Relaxed point defects in CsThCuTe3 (Cmcm)

Each is one defect in a periodic cell, named by the atoms that it adds and removes. Nearby atoms may have rearranged, and its site needn't be the most stable one. Unless it was free, the lattice is the bulk crystal's, which may come from another functional.

Th in place of one Te atom (Cs8Cu8Te23Th9, charge +2, atomic moments summing to 1 μB), relaxed in r2SCAN:
48
Lattice="6.7049 8.5494 0 4.4699 0 11.6946 11.1748 -8.5494 0" pbc="T T T"
Th 13.405 0.037 0.016
Th 6.663 8.439 0.039
Te 11.128 2.086 0.734
Te 8.988 -6.499 0.771
Te 2.299 1.917 0.773
Te 6.635 1.944 0.77
Cs 6.674 -4.191 2.912
Cs 11.212 -4.209 2.934
Cs 15.506 -3.815 2.941
Te 9.109 -1.144 2.865
Te 13.356 -0.958 2.928
Cu 11.189 0.587 2.889
Cu 15.557 0.569 2.941
Cu 7.504 0.781 2.886
Th 4.484 0.953 2.917
Cs 8.968 4.441 2.936
Cu 12.655 -7.715 2.951
Te 17.753 -1.071 2.973
Te 6.663 1.908 5.039
Te 13.503 -6.613 5.102
Te 11.115 2.044 5.076
Te 15.675 2.07 5.102
Th 8.984 -0.135 5.789
Th 13.405 0.032 5.842
Th 17.838 -0.049 5.912
Th 4.478 -0.318 6.135
Te 6.792 -2.253 6.648
Te 11.224 -2.116 6.579
Te 15.618 -2.069 6.633
Te 8.837 6.347 6.692
Cs 13.473 -4.444 8.746
Cu 11.225 -0.581 8.717
Te 8.92 0.965 8.673
Cs 15.7 4.049 8.746
Cu 6.709 -0.647 8.769
Cu 20.093 -0.595 8.813
Cu 15.654 -0.525 8.774
Te 4.487 0.96 8.848
Te 13.406 1.023 8.769
Te 17.913 1.015 8.773
Cs 6.666 4.122 8.849
Cs 11.124 4.058 8.767
Te 11.283 -2.206 10.826
Te 15.676 -2.07 10.91
Te 13.323 6.308 10.899
Te 20.076 -2.114 10.968
Th 8.954 -0.314 11.389
Th 13.45 -0.06 11.636

Th in place of one Te atom (Cs8Cu8Te23Th9, charge +4, atomic moments summing to 1 μB), loosely relaxed in r2SCAN:
48
Lattice="6.7049 8.5494 0 4.4699 0 11.6946 11.1748 -8.5494 0" pbc="T T T"
Th 13.405 0.033 0.034
Th 6.621 8.355 0.099
Te 11.112 2.065 0.732
Te 9.022 -6.547 0.792
Te 2.345 1.851 0.825
Te 6.575 1.908 0.821
Te 9.107 -1.21 2.81
Cs 6.682 -4.249 2.905
Cs 11.227 -4.223 2.931
Cs 15.477 -3.859 2.934
Te 13.34 -0.981 2.929
Cu 11.154 0.554 2.88
Cu 7.536 0.722 2.884
Th 4.488 0.83 2.929
Cs 8.987 4.431 2.933
Cu 12.617 -7.773 2.964
Te 17.739 -1.133 3.027
Cu 15.55 0.527 2.965
Te 6.617 1.864 4.993
Te 13.564 -6.657 5.061
Te 11.083 2.014 5.064
Te 15.694 2.048 5.108
Th 9.035 -0.214 5.72
Th 13.409 0.031 5.824
Th 17.798 -0.072 5.962
Th 4.481 -0.275 6.29
Te 6.767 -2.232 6.632
Te 11.245 -2.143 6.575
Te 15.602 -2.08 6.643
Te 8.867 6.373 6.688
Te 8.906 0.992 8.573
Cu 11.229 -0.588 8.694
Te 13.395 1.025 8.747
Cs 15.7 4.03 8.72
Cs 13.46 -4.437 8.78
Cu 6.711 -0.65 8.768
Cu 20.095 -0.6 8.835
Cu 15.655 -0.524 8.771
Te 17.929 1.015 8.795
Cs 11.147 4.065 8.774
Cs 6.661 4.154 8.814
Te 4.503 0.989 8.943
Te 11.248 -2.167 10.835
Te 15.687 -2.072 10.9
Te 13.377 6.332 10.914
Te 20.058 -2.145 10.969
Th 8.958 -0.242 11.225
Th 13.488 -0.074 11.587

Th in place of one Te atom (Cs8Cu8Te23Th9, charge +6), loosely relaxed in r2SCAN:
48
Lattice="6.7049 8.5494 0 4.4699 0 11.6946 11.1748 -8.5494 0" pbc="T T T"
Th 4.347 -0.253 0.085
Th 9.205 0.126 0.201
Te 9.093 -6.499 0.595
Te 2.25 1.823 0.687
Te 6.615 1.925 0.723
Te 11.309 2.186 0.913
Cs 11.485 -4 2.325
Cs 15.501 -4.173 2.715
Cs 6.889 -4.092 2.711
Cu 6.605 0.31 2.804
Cu 15.859 0.672 2.821
Te 4.428 -1.3 2.897
Te 17.817 -1.151 2.896
Cu 2.203 0.319 2.877
Te 9.03 -1.093 2.967
Te 13.563 -0.812 2.957
Cu 11.249 0.554 3.014
Cs 8.844 4.291 3.001
Te 16.262 2.51 4.748
Te 6.31 1.979 4.872
Te 13.401 -6.664 4.981
Th 13.931 0.875 5.379
Te 11.014 1.648 5.438
Th 17.891 -0.078 5.748
Th 8.359 0.061 5.668
Th 4.251 -0.31 5.829
Te 6.661 -2.321 6.508
Te 8.677 6.28 6.584
Te 14.813 -1.774 6.655
Th 11.936 -0.816 7.797
Cu 6.33 -0.992 8.715
Cu 19.953 -0.718 8.721
Te 9.096 0.495 8.658
Te 4.409 0.737 8.694
Te 17.787 0.969 8.65
Cs 9.084 -4.3 8.79
Cu 15.511 -0.396 8.787
Cs 10.935 4.201 8.783
Cs 13.637 -4.815 8.871
Te 13.533 1.458 8.855
Cs 6.654 3.912 8.884
Cu 11.262 0.806 10.105
Te 11.473 -1.911 10.594
Te 19.957 -2.151 10.925
Te 15.656 -1.977 10.851
Te 13.394 6.227 10.908
Th 17.956 0.079 11.611
Th 11.151 8.322 11.633

Th in place of one Te atom (Cs8Cu8Te23Th9, charge -2, atomic moments summing to 1 μB), relaxed in r2SCAN:
48
Lattice="6.7049 8.5494 0 4.4699 0 11.6946 11.1748 -8.5494 0" pbc="T T T"
Th 8.908 -0.138 0.041
Th 6.744 8.388 0.046
Th 4.449 -0.202 0.493
Te 8.968 -6.634 0.702
Te 11.179 1.962 0.674
Te 6.683 1.933 0.813
Te 2.206 1.904 0.95
Cs 8.831 4.253 2.498
Cs 6.918 -4.452 2.635
Cs 11.093 -4.161 2.78
Cs 15.579 -4.192 2.824
Te 17.724 -1.193 2.933
Te 13.357 -1.065 2.903
Cu 15.579 0.439 2.891
Cu 11.154 0.505 2.881
Te 8.954 -1.057 2.99
Cu 5.833 0.748 3.141
Cu 3.137 0.691 3.198
Th 4.55 -1.774 3.945
Te 15.645 2.036 5.014
Te 11.21 2.114 4.997
Te 13.256 -6.111 5.113
Te 6.905 2.445 5.077
Th 18.027 0.062 5.72
Th 13.411 -0.014 5.836
Th 8.858 0.134 5.904
Th 4.494 0.604 5.87
Te 9.126 6.585 6.434
Te 6.59 -1.952 6.478
Te 11.12 -2.009 6.581
Te 15.709 -2.004 6.566
Cs 6.793 4.178 8.614
Cs 15.631 4.162 8.614
Cs 13.386 -4.336 8.666
Cu 6.636 -0.475 8.712
Cu 20.178 -0.466 8.664
Te 17.89 0.986 8.721
Cs 11.166 4.073 8.66
Cu 11.166 -0.604 8.804
Cu 15.634 -0.553 8.75
Te 13.391 0.959 8.802
Te 8.92 0.888 8.942
Te 4.485 1.124 8.948
Te 20.124 -2.129 10.769
Te 13.427 6.401 10.846
Te 15.649 -2.156 10.861
Te 11.148 -2.18 10.97
Th 17.885 -0.106 11.635

Th in place of one Te atom (Cs8Cu8Te23Th9, charge -4), loosely relaxed in r2SCAN:
48
Lattice="6.7049 8.5494 0 4.4699 0 11.6946 11.1748 -8.5494 0" pbc="T T T"
Th 4.681 0.42 0.094
Th 8.638 0.105 0.181
Te 15.582 1.966 0.742
Te 6.885 2.643 0.683
Te 11.118 2.053 0.833
Te 2.159 2.196 0.778
Th 5.525 -1.408 2.431
Te 17.703 -1.084 2.841
Cu 3.43 0.625 2.803
Te 8.953 -1.321 2.898
Te 13.305 -1.075 2.929
Cu 11.118 0.446 2.916
Cu 5.973 1.253 2.871
Cs 11.128 -4.346 3.002
Cs 15.54 -4.124 2.981
Cu 15.537 0.447 2.959
Cs 13.56 3.828 3.134
Cs 8.998 4.576 3.12
Te 13.413 -6.58 4.963
Te 11.077 1.944 5.078
Te 15.629 1.883 5.193
Te 6.721 2.358 5.197
Th 4.644 -0.089 5.405
Th 8.641 -0.041 5.722
Th 17.982 -0.15 5.76
Th 13.278 -0.118 5.911
Te 15.59 -2.122 6.619
Te 8.989 6.404 6.585
Te 6.692 -2.208 6.687
Te 11.037 -2.107 6.719
Te 4.464 0.865 8.604
Cu 20.04 -0.612 8.734
Te 8.929 1.038 8.664
Te 17.828 0.95 8.717
Cs 13.377 -4.483 8.791
Cu 6.759 -0.588 8.802
Cu 15.595 -0.583 8.765
Te 13.335 0.961 8.824
Cs 6.652 4.121 8.801
Cs 11.176 4.237 8.835
Cu 11.104 -0.534 8.898
Cs 15.565 4.131 8.904
Te 20.063 -2.052 10.928
Te 15.47 -2.044 10.943
Te 11.093 -2.148 11.045
Te 6.893 -1.951 11.061
Th 4.564 -0.008 11.588
Th 17.745 -0.062 11.659

Th in place of one Te atom (Cs8Cu8Te23Th9, charge +3, atomic moments summing to 1.5 μB), relaxed in r2SCAN:
48
Lattice="6.7049 8.5494 0 4.4699 0 11.6946 11.1748 -8.5494 0" pbc="T T T"
Th 13.4 0.051 0.009
Th 6.638 8.412 0.041
Te 11.12 2.095 0.723
Te 9.001 -6.502 0.756
Te 2.322 1.895 0.756
Te 6.627 1.931 0.753
Cu 12.637 -7.698 2.949
Cs 6.693 -4.217 2.909
Cs 11.21 -4.192 2.926
Te 9.105 -1.144 2.861
Te 13.322 -0.913 2.923
Cu 11.133 0.636 2.902
Cu 15.553 0.576 2.933
Cu 7.53 0.808 2.889
Th 4.491 1.083 2.919
Cs 8.967 4.446 2.938
Cs 15.472 -3.749 2.951
Te 17.746 -1.069 2.978
Te 13.523 -6.627 5.109
Te 6.655 1.891 5.066
Te 11.1 2.065 5.104
Te 15.686 2.071 5.094
Th 9.019 -0.16 5.787
Th 13.404 0.048 5.848
Th 17.811 -0.061 5.926
Th 4.477 -0.361 6.169
Te 6.804 -2.257 6.638
Te 11.248 -2.127 6.589
Te 15.597 -2.082 6.636
Te 8.823 6.334 6.679
Cu 11.23 -0.595 8.726
Te 8.92 0.965 8.673
Cs 15.705 4.027 8.741
Cs 13.482 -4.459 8.759
Cu 6.726 -0.654 8.765
Cu 20.096 -0.6 8.807
Cu 15.656 -0.529 8.774
Te 13.402 1.013 8.772
Te 17.922 1.005 8.774
Cs 11.121 4.045 8.767
Cs 6.658 4.113 8.83
Te 4.499 0.954 8.85
Te 11.299 -2.211 10.853
Te 15.703 -2.078 10.909
Te 13.321 6.307 10.906
Te 20.053 -2.122 10.959
Th 8.959 -0.351 11.353
Th 13.482 -0.073 11.624

Th in place of one Te atom (Cs8Cu8Te23Th9, charge +1, atomic moments summing to 1.6 μB), relaxed in r2SCAN:
48
Lattice="6.7049 8.5494 0 4.4699 0 11.6946 11.1748 -8.5494 0" pbc="T T T"
Th 13.402 0.03 0
Te 8.981 -6.496 0.74
Te 11.13 2.077 0.744
Te 2.245 1.976 0.756
Te 6.706 1.991 0.768
Cs 6.682 -4.172 2.917
Cs 11.204 -4.237 2.925
Cs 15.485 -3.742 2.906
Te 9.148 -1.149 2.914
Te 17.729 -1.06 2.934
Te 13.34 -0.941 2.927
Cu 11.184 0.61 2.919
Cu 15.546 0.565 2.909
Cu 7.405 0.66 2.896
Th 4.486 1.235 2.926
Cs 8.954 4.441 2.938
Cu 12.74 -7.796 2.953
Te 13.442 -6.547 5.117
Te 6.729 1.967 5.06
Te 11.125 2.058 5.107
Te 15.665 2.053 5.085
Th 8.966 -0.12 5.84
Th 4.484 -0.304 5.949
Th 17.862 -0.061 5.878
Th 13.401 0.021 5.86
Te 6.778 -2.25 6.627
Te 11.222 -2.134 6.581
Te 15.623 -2.077 6.63
Te 8.857 6.34 6.655
Cu 11.212 -0.639 8.743
Cs 13.476 -4.462 8.753
Cu 6.729 -0.672 8.772
Cu 20.093 -0.61 8.781
Cu 15.652 -0.526 8.774
Te 4.494 0.898 8.753
Te 8.939 0.899 8.769
Te 13.39 0.987 8.794
Te 17.911 0.998 8.755
Cs 6.677 4.085 8.822
Cs 11.128 4.06 8.77
Cs 15.687 4.057 8.755
Te 11.266 -2.231 10.88
Te 15.681 -2.086 10.907
Te 20.073 -2.116 10.948
Te 13.345 6.304 10.92
Th 8.956 -0.306 11.573
Th 13.433 -0.087 11.681
Th 11.159 8.452 11.681

Th in place of one Te atom (Cs8Cu8Te23Th9, charge +5, atomic moments summing to 0.6 μB), loosely relaxed in r2SCAN:
48
Lattice="6.7049 8.5494 0 4.4699 0 11.6946 11.1748 -8.5494 0" pbc="T T T"
Th 4.369 -0.282 0.065
Th 9.192 0.117 0.16
Te 9.101 -6.496 0.615
Te 2.272 1.816 0.686
Te 6.61 1.913 0.711
Te 11.291 2.184 0.895
Cs 11.481 -4.029 2.367
Cs 15.508 -4.151 2.726
Cs 6.903 -4.118 2.725
Cu 6.606 0.307 2.801
Te 4.445 -1.323 2.897
Te 17.836 -1.139 2.904
Cu 2.255 0.299 2.867
Cu 15.872 0.683 2.856
Te 9.018 -1.089 2.961
Te 13.548 -0.797 2.97
Cu 11.228 0.56 2.999
Cs 8.842 4.284 2.996
Te 16.276 2.529 4.791
Te 6.317 1.971 4.871
Te 13.417 -6.678 4.973
Th 13.892 0.869 5.445
Te 10.976 1.669 5.415
Th 8.354 0.041 5.676
Th 4.247 -0.322 5.826
Th 17.847 -0.057 5.771
Te 6.657 -2.345 6.511
Te 8.672 6.292 6.586
Te 14.887 -1.773 6.666
Th 11.879 -0.812 7.66
Cu 6.316 -1.014 8.717
Cu 19.96 -0.706 8.722
Te 9.054 0.543 8.662
Te 4.413 0.74 8.694
Te 17.814 0.997 8.675
Cs 9.094 -4.305 8.788
Cu 15.529 -0.37 8.787
Cs 10.926 4.183 8.771
Cs 13.647 -4.787 8.872
Te 13.513 1.454 8.856
Cs 6.641 3.934 8.857
Cu 11.248 0.771 10.089
Te 11.49 -1.908 10.582
Te 15.673 -1.971 10.847
Te 19.966 -2.143 10.927
Te 13.384 6.212 10.914
Th 17.952 0.087 11.638
Th 11.158 8.327 11.641

Th in place of one Te atom (Cs8Cu8Te23Th9, charge -1, atomic moments summing to 0.7 μB), relaxed in r2SCAN:
48
Lattice="6.7049 8.5494 0 4.4699 0 11.6946 11.1748 -8.5494 0" pbc="T T T"
Th 8.916 -0.144 0.033
Th 6.732 8.389 0.043
Th 4.454 -0.196 0.411
Te 8.966 -6.644 0.703
Te 11.172 1.954 0.669
Te 6.673 1.921 0.793
Te 2.222 1.89 0.929
Cs 8.818 4.226 2.506
Cs 6.908 -4.471 2.642
Cs 15.576 -4.161 2.822
Cs 11.102 -4.15 2.789
Te 17.763 -1.194 2.932
Te 13.354 -1.057 2.906
Cu 15.601 0.425 2.89
Cu 11.135 0.499 2.88
Te 8.913 -1.05 2.995
Cu 5.848 0.791 3.134
Cu 3.189 0.753 3.173
Th 4.573 -1.681 3.972
Te 15.648 2.028 5.011
Te 11.202 2.107 4.997
Te 13.274 -6.133 5.112
Te 6.891 2.44 5.094
Th 18 0.055 5.731
Th 13.409 -0.017 5.843
Th 8.869 0.131 5.909
Th 4.499 0.582 5.902
Te 9.118 6.583 6.438
Te 6.604 -1.963 6.496
Te 11.112 -2.008 6.583
Te 15.707 -2.013 6.559
Cs 15.632 4.14 8.618
Cs 6.793 4.183 8.624
Cs 13.377 -4.334 8.662
Cu 15.634 -0.558 8.743
Cu 6.624 -0.469 8.72
Cu 20.183 -0.475 8.677
Te 17.896 0.978 8.722
Cs 11.162 4.062 8.659
Cu 11.159 -0.601 8.807
Te 13.388 0.955 8.806
Te 8.911 0.892 8.942
Te 4.478 1.141 8.95
Te 20.129 -2.133 10.779
Te 13.417 6.398 10.844
Te 15.647 -2.162 10.857
Te 11.147 -2.184 10.964
Th 17.881 -0.115 11.635

Th in place of one Te atom (Cs8Cu8Te23Th9, charge -3, atomic moments summing to 0.4 μB), loosely relaxed in r2SCAN:
48
Lattice="6.7049 8.5494 0 4.4699 0 11.6946 11.1748 -8.5494 0" pbc="T T T"
Th 4.658 0.453 0.054
Th 8.644 0.098 0.167
Te 8.882 -6.575 0.745
Te 6.871 2.643 0.668
Te 11.106 2.031 0.839
Te 2.149 2.188 0.787
Th 5.504 -1.395 2.321
Te 17.694 -1.085 2.845
Cu 3.418 0.587 2.8
Cu 5.979 1.256 2.844
Te 8.902 -1.291 2.911
Te 13.302 -1.073 2.93
Cu 11.105 0.443 2.94
Cs 11.121 -4.314 2.998
Cs 15.527 -4.114 2.978
Cu 15.532 0.455 2.961
Cs 13.562 3.821 3.134
Cs 8.99 4.571 3.119
Te 13.431 -6.632 4.967
Te 11.082 1.929 5.106
Te 15.632 1.887 5.198
Te 6.735 2.341 5.168
Th 4.678 -0.099 5.432
Th 17.955 -0.158 5.763
Th 8.655 -0.049 5.768
Th 13.298 -0.125 5.909
Te 15.594 -2.134 6.631
Te 8.999 6.437 6.589
Te 6.702 -2.223 6.72
Te 11.041 -2.107 6.699
Te 4.482 0.874 8.616
Te 17.828 0.949 8.714
Te 8.928 1.065 8.661
Cs 13.385 -4.493 8.807
Cu 6.769 -0.578 8.815
Cu 15.593 -0.584 8.772
Cu 20.059 -0.588 8.752
Te 13.327 0.956 8.825
Cs 6.646 4.13 8.814
Cs 11.177 4.239 8.841
Cu 11.089 -0.535 8.863
Cs 15.567 4.113 8.905
Te 20.074 -2.06 10.927
Te 11.113 -2.147 10.998
Te 15.469 -2.034 10.96
Te 6.907 -1.94 11.087
Th 4.549 -0.009 11.595
Th 17.762 -0.065 11.656

Th in place of one Cs atom (Cs7Cu8Te24Th9, charge +3), relaxed in r2SCAN:
48
Lattice="6.7049 8.5494 0 4.4699 0 11.6946 11.1748 -8.5494 0" pbc="T T T"
Th 13.304 -0.058 0.038
Th 8.952 0.073 0.038
Te 2.155 2.135 0.744
Te 8.983 -6.46 0.767
Te 6.705 2.122 0.774
Te 11.222 2.105 0.781
Th 11.159 -6.058 2.918
Cs 6.713 -4.055 2.931
Cs 15.674 -4.024 2.904
Te 4.515 -0.961 2.879
Te 8.989 -1.038 2.917
Te 17.878 -0.681 2.922
Cu 6.799 0.55 2.908
Cu 11.116 0.587 2.935
Cu 15.319 0.622 2.941
Cu 2.505 0.656 2.908
Cs 8.949 4.455 2.905
Te 13.309 -1.03 2.965
Te 6.687 2.115 5.041
Te 13.352 -6.423 5.076
Te 11.212 2.123 5.077
Te 15.712 2.106 5.098
Th 4.582 -0.009 5.808
Th 8.952 0.075 5.791
Th 13.306 -0.008 5.907
Th 17.889 -0.151 6.077
Te 15.598 -2.055 6.619
Te 6.738 -2.02 6.608
Te 11.134 -2.039 6.624
Te 9.016 6.492 6.6
Te 4.439 1.091 8.708
Te 8.932 1.061 8.74
Cs 11.222 4.129 8.748
Cs 6.707 4.168 8.699
Cs 13.375 -4.301 8.79
Cu 6.675 -0.48 8.753
Cu 11.181 -0.513 8.767
Cu 15.664 -0.521 8.785
Cu 20.121 -0.52 8.752
Te 13.433 1.042 8.778
Te 17.898 1.059 8.828
Cs 15.663 4.193 8.807
Te 15.608 -2.054 10.929
Te 20.064 -2.082 10.895
Te 11.205 -2.016 10.936
Te 13.463 6.512 10.897
Th 11.169 8.399 11.454
Th 9.037 0.041 11.616

Th in place of one Cs atom (Cs7Cu8Te24Th9, charge +2, atomic moments summing to 0.6 μB), loosely relaxed in r2SCAN:
48
Lattice="6.7049 8.5494 0 4.4699 0 11.6946 11.1748 -8.5494 0" pbc="T T T"
Th 13.333 -0.055 0.017
Th 8.95 0.072 0.033
Te 8.864 -6.42 0.748
Te 2.282 2.165 0.737
Te 6.705 2.109 0.778
Te 11.207 2.115 0.762
Th 11.159 -6.159 2.775
Cs 6.706 -4.054 2.931
Cs 15.669 -4.029 2.905
Te 4.539 -0.979 2.903
Te 9.002 -1.029 2.92
Cu 6.814 0.544 2.912
Cu 2.534 0.64 2.89
Cu 11.12 0.61 2.918
Cu 15.297 0.597 2.9
Cs 8.952 4.448 2.896
Te 13.284 -1.042 2.95
Te 17.889 -0.768 2.957
Te 6.697 2.114 5.045
Te 13.339 -6.433 5.054
Te 11.206 2.127 5.075
Te 15.713 2.085 5.059
Th 4.558 0.01 5.847
Th 8.951 0.069 5.803
Th 13.32 0.001 5.884
Th 17.89 -0.13 6.061
Te 15.598 -2.06 6.619
Te 6.731 -2.02 6.607
Te 11.146 -2.034 6.619
Te 9.003 6.488 6.609
Te 4.449 1.072 8.74
Te 8.937 1.06 8.747
Cs 6.709 4.174 8.722
Cs 13.383 -4.317 8.795
Cu 6.682 -0.489 8.762
Cu 11.18 -0.516 8.764
Cu 15.66 -0.519 8.777
Cu 20.118 -0.514 8.759
Te 13.427 1.04 8.766
Te 17.889 1.067 8.819
Cs 11.216 4.153 8.778
Cs 15.658 4.199 8.819
Te 15.604 -2.056 10.915
Te 11.207 -2.02 10.934
Te 20.105 -2.044 10.915
Te 13.423 6.538 10.924
Th 4.466 -0.022 11.603
Th 9.006 0.017 11.629

Th in place of one Cu atom (Cs8Cu7Te24Th9, charge +3), loosely relaxed in r2SCAN:
48
Lattice="6.7049 8.5494 0 4.4699 0 11.6946 11.1748 -8.5494 0" pbc="T T T"
Th 4.386 -0.034 0.051
Te 9.016 -6.407 0.75
Te 11.112 2.044 0.705
Te 6.64 2.07 0.735
Te 2.261 2.098 0.768
Cs 11.222 -4.245 2.919
Te 8.409 -1.167 2.914
Te 13.962 -1.102 2.92
Te 4.383 -1.048 2.947
Te 17.987 -1.013 2.899
Th 11.169 -0.002 2.921
Cu 2.262 0.576 2.928
Cu 6.396 0.638 2.913
Cu 15.99 0.684 2.914
Cs 4.558 4.29 2.921
Cs 13.303 4.267 2.907
Cs 8.882 4.398 2.927
Te 13.417 -6.439 5.081
Te 11.175 2.037 5.143
Te 6.655 2.096 5.089
Te 15.716 2.111 5.087
Th 17.971 -0.001 5.795
Th 4.404 0.017 5.861
Th 8.714 0.006 6.019
Th 13.671 -0.024 5.984
Te 11.197 -1.919 6.308
Te 6.621 -2.103 6.626
Te 8.933 6.471 6.664
Te 15.755 -2.065 6.8
Cu 11.216 -0.498 8.595
Cs 15.653 4.201 8.583
Te 17.897 1.086 8.719
Cs 13.449 -4.376 8.77
Cu 6.709 -0.525 8.75
Cu 20.126 -0.523 8.79
Te 4.476 1.038 8.766
Te 8.952 1.04 8.818
Te 13.416 1.118 8.771
Cs 11.14 4.174 8.804
Cu 15.648 -0.46 8.929
Cs 6.716 4.154 8.913
Te 11.079 -2.101 10.729
Te 20.173 -2.069 10.928
Te 13.402 6.459 10.874
Te 15.657 -1.904 11.21
Th 13.153 -0.054 11.548
Th 18.098 0.06 11.521
Th 4.538 0.025 11.671

Th in place of one Cu atom (Cs8Cu7Te24Th9, charge +2, atomic moments summing to 0.5 μB), loosely relaxed in r2SCAN:
48
Lattice="6.7049 8.5494 0 4.4699 0 11.6946 11.1748 -8.5494 0" pbc="T T T"
Th 4.411 -0.032 0.012
Te 11.142 2.088 0.646
Te 9.022 -6.407 0.748
Te 6.643 2.08 0.722
Te 2.27 2.099 0.751
Cs 11.237 -4.231 2.925
Te 8.408 -1.176 2.916
Te 13.957 -1.104 2.916
Te 4.381 -1.029 2.927
Te 17.984 -0.988 2.912
Th 11.169 0.026 2.924
Cu 2.261 0.59 2.924
Cu 6.413 0.637 2.901
Cu 15.967 0.692 2.925
Cs 4.55 4.293 2.914
Cs 13.305 4.264 2.916
Cs 8.884 4.406 2.923
Te 13.411 -6.438 5.088
Te 6.646 2.104 5.077
Te 15.723 2.123 5.105
Te 11.159 2.091 5.197
Th 17.952 0.001 5.829
Th 4.407 0.012 5.859
Th 8.731 -0.01 5.933
Th 13.614 -0.007 5.913
Te 11.191 -1.949 6.267
Te 6.616 -2.097 6.639
Te 8.931 6.467 6.658
Te 15.734 -2.042 6.805
Cu 11.181 -0.543 8.571
Cs 15.64 4.181 8.602
Cs 13.442 -4.369 8.773
Cu 6.703 -0.523 8.757
Cu 20.132 -0.517 8.782
Te 4.478 1.044 8.767
Te 8.943 1.018 8.77
Te 13.402 1.036 8.776
Te 17.902 1.06 8.765
Cs 11.157 4.144 8.804
Cs 6.72 4.167 8.901
Cu 15.659 -0.487 8.965
Te 11.098 -2.089 10.735
Te 20.178 -2.06 10.918
Te 13.403 6.46 10.883
Te 15.678 -1.93 11.249
Th 13.21 -0.047 11.626
Th 18.084 0.046 11.604
Th 4.538 0.023 11.672
